Relaxed structures: P-43m Cu3VSe4(100) on I-42d CaGeN2(001)

2 cells of Cu3VSe4(100) on 2 of CaGeN2(001), with [01-1] along [1-10]; the film is strained by −2.0% and −2.0% in the plane and +1.2% along its normal. The learned potential PET-MAD placed the film on the substrate, for up to three pairs of terminations. DFT then relaxed up to 6 Å on each side of the interface, with the rest of the substrate held and the rest of the film rigid, and the same atoms of each slab alone.

The interface (22 Ca, 24 Cu, 22 Ge, 44 N, 32 Se and 8 V atoms), relaxed in r2SCAN+rVV10:
152
Lattice="5.4352 5.4352 0 -5.4352 5.4352 0 0 0 56" pbc="T T F"
N 0.778 1.96 7.045
N 0.778 7.395 7.045
Ca -2.644 2.735 7.43
Ca -2.644 8.17 7.43
Ge 0.262 0.447 7.718
Ge 0.262 5.882 7.718
N -4.08 4.582 8.43
N 1.355 4.582 8.43
N -1.347 6.315 8.52
N 4.088 6.315 8.52
Ca 0.104 2.784 9.366
Ge -2.701 5.411 9.389
Ge 2.734 5.411 9.389
Ca 0.104 8.219 9.366
N -1.802 4.009 10.208
N 3.634 4.009 10.208
N -3.622 6.72 10.345
N 1.813 6.72 10.345
Ca -0.022 5.439 11.169
Ca 5.413 5.439 11.169
Ge -2.707 8.123 11.162
Ge 2.728 8.123 11.162
N 1.351 3.634 12.011
N 1.351 9.069 12.011
N -1.369 1.785 12.085
N -1.369 7.22 12.085
Ge 0 2.718 12.929
Ca -2.718 5.435 12.929
Ca 2.718 5.435 12.929
Ge 0 8.153 12.929
N 0.928 1.359 13.812
N -0.929 4.076 13.812
N 0.928 6.794 13.812
N -0.929 9.512 13.812
Ge 0 0 14.695
Ca -2.718 2.718 14.695
Ca 2.718 2.718 14.695
Ge 0 5.435 14.695
N -4.076 4.507 15.579
N 1.359 4.507 15.579
N -1.359 6.364 15.579
N 4.076 6.364 15.579
Ca 0 2.718 16.462
Ge -2.718 5.435 16.462
Ge 2.718 5.435 16.462
Ca 0 8.153 16.462
N -1.789 4.076 17.346
N 3.646 4.076 17.346
N -3.646 6.794 17.346
N 1.789 6.794 17.346
Ca 0 0 18.229
Ge -2.718 2.718 18.229
Ge 2.718 2.718 18.229
Ca 0 5.435 18.229
N -1.359 1.789 19.112
N 1.359 3.646 19.112
N -1.359 7.224 19.112
N 1.359 9.081 19.112
Ge 0 2.718 19.996
Ca -2.718 5.435 19.996
Ca 2.718 5.435 19.996
Ge 0 8.153 19.996
N -0.941 9.513 20.835
N 0.912 1.365 20.909
N -0.922 4.067 20.883
N 0.925 6.796 20.895
Ca 2.705 2.748 21.735
Ge 5.392 5.421 21.748
Ge -0.023 5.439 21.767
Ca 2.693 8.175 21.751
N 3.98 6.332 22.538
N -1.44 6.378 22.513
N -4.155 4.528 22.697
N 1.293 4.546 22.761
Ca 0.021 2.634 23.421
Ge -2.746 5.461 23.476
Ge 2.705 5.453 23.566
Ca 0.065 8.047 23.579
N -1.85 4.127 24.343
N -3.579 6.888 24.362
N 3.623 4.131 24.502
N 1.887 6.857 24.483
Ge -2.255 2.536 25.176
Ge -2.347 7.953 25.175
Ca 0.037 5.151 25.498
Ca -5.315 5.524 25.531
N -0.665 2.107 25.741
N -0.845 7.222 25.758
Cu -0.021 8.084 27.168
Se 1.881 2.076 28.179
Se -0.722 4.656 28.333
Se 1.944 7.397 28.288
Se -0.741 10.06 28.301
Cu -4.763 6.051 29.604
Cu -2.095 3.304 29.677
V 0.625 3.329 29.66
Cu 0.615 6.027 29.715
Cu -2.12 8.671 29.657
V 0.635 8.753 29.7
Se -0.704 1.944 31.024
Se -3.442 4.692 31.036
Se 2.002 4.649 31.055
Se -0.709 7.419 31.086
Cu 0.628 3.311 32.455
Cu 0.656 8.786 32.466
Se 1.975 1.974 33.877
Se -0.701 4.674 33.879
Se 1.975 7.409 33.877
Se -0.701 10.109 33.879
Cu -2.082 3.323 35.254
V 0.636 3.324 35.261
Cu -4.795 6.041 35.273
Cu 0.64 6.041 35.273
Cu -2.082 8.758 35.254
V 0.636 8.759 35.261
Se -0.712 1.984 36.647
Se -3.449 4.661 36.645
Se 1.986 4.661 36.645
Se -0.712 7.419 36.647
Cu 0.637 3.324 38.068
Cu 0.637 8.759 38.068
Se 1.975 1.974 39.491
Se -0.701 4.674 39.493
Se 1.975 7.409 39.491
Se -0.701 10.109 39.493
Cu -2.082 3.323 40.868
V 0.636 3.324 40.875
Cu -4.795 6.041 40.887
Cu 0.64 6.041 40.887
Cu -2.082 8.758 40.868
V 0.636 8.759 40.875
Se -0.712 1.984 42.261
Se -3.449 4.661 42.26
Se 1.986 4.661 42.26
Se -0.712 7.419 42.261
Cu 0.637 3.324 43.682
Cu 0.637 8.759 43.682
Se -0.711 4.673 45.088
Se -3.454 7.411 45.091
Se 1.98 7.411 45.117
Se -0.71 10.106 45.114
V 0.632 3.324 46.428
Cu -2.103 3.374 46.49
Cu -4.756 6.024 46.497
Cu 0.588 6.059 46.498
Cu -2.066 8.719 46.492
V 0.633 8.758 46.513
Se -0.749 1.945 47.847
Se 2.014 4.705 47.846
Se -3.513 4.61 47.919
Se -0.66 7.468 47.918
Cu 0.639 3.319 48.996

The strained slab of P-43m Cu3VSe4(100) alone (24 Cu, 32 Se and 8 V atoms), relaxed in r2SCAN+rVV10:
64
Lattice="5.4352 5.4352 0 -5.4352 5.4352 0 0 0 34.56" pbc="T T F"
Se 1.946 2.068 6.87
Se -0.595 4.602 6.865
Se 1.948 7.494 6.936
Se -0.603 10.053 6.941
Cu -2.042 6.049 8.148
Cu -2.043 3.327 8.313
Cu -4.762 6.054 8.32
Cu 0.675 6.054 8.313
Cu -2.044 8.782 8.318
V 0.673 8.772 8.338
V 0.674 3.336 8.358
Se -0.674 1.987 9.723
Se 2.02 4.689 9.723
Se -3.409 4.683 9.769
Se -0.679 7.424 9.767
Cu 0.673 3.338 11.15
Cu 0.673 8.771 11.196
Se -0.664 4.687 12.582
Se -3.423 7.422 12.58
Se 2.012 7.422 12.58
Se -0.664 10.122 12.582
Cu -2.044 3.336 13.957
V 0.673 3.337 13.964
Cu -4.758 6.054 13.976
Cu 0.677 6.054 13.976
Cu -2.044 8.771 13.957
V 0.673 8.772 13.964
Se -3.411 4.674 15.349
Se 2.024 4.674 15.349
Se -0.675 1.997 15.35
Se -0.675 7.432 15.35
Cu 0.674 3.337 16.771
Cu 0.674 8.772 16.771
Se -0.664 4.687 18.196
Se -3.423 7.422 18.194
Se 2.012 7.422 18.194
Se -0.664 10.122 18.196
Cu -2.044 3.336 19.571
V 0.673 3.337 19.578
Cu -4.758 6.054 19.59
Cu 0.677 6.054 19.59
Cu -2.044 8.771 19.571
V 0.673 8.772 19.578
Se -0.675 1.997 20.964
Se -3.411 4.674 20.963
Se 2.024 4.674 20.963
Se -0.675 7.432 20.964
Cu 0.674 3.337 22.385
Cu 0.674 8.772 22.385
Se -0.673 4.686 23.791
Se -3.416 7.424 23.794
Se 2.018 7.424 23.82
Se -0.672 10.119 23.817
V 0.67 3.337 25.13
Cu -2.066 3.387 25.193
Cu -4.719 6.037 25.2
Cu 0.625 6.072 25.202
Cu -2.029 8.732 25.195
V 0.67 8.771 25.216
Se 2.051 4.718 26.549
Se -0.712 1.958 26.55
Se -3.475 4.623 26.622
Se -0.622 7.481 26.621
Cu 0.677 3.332 27.699
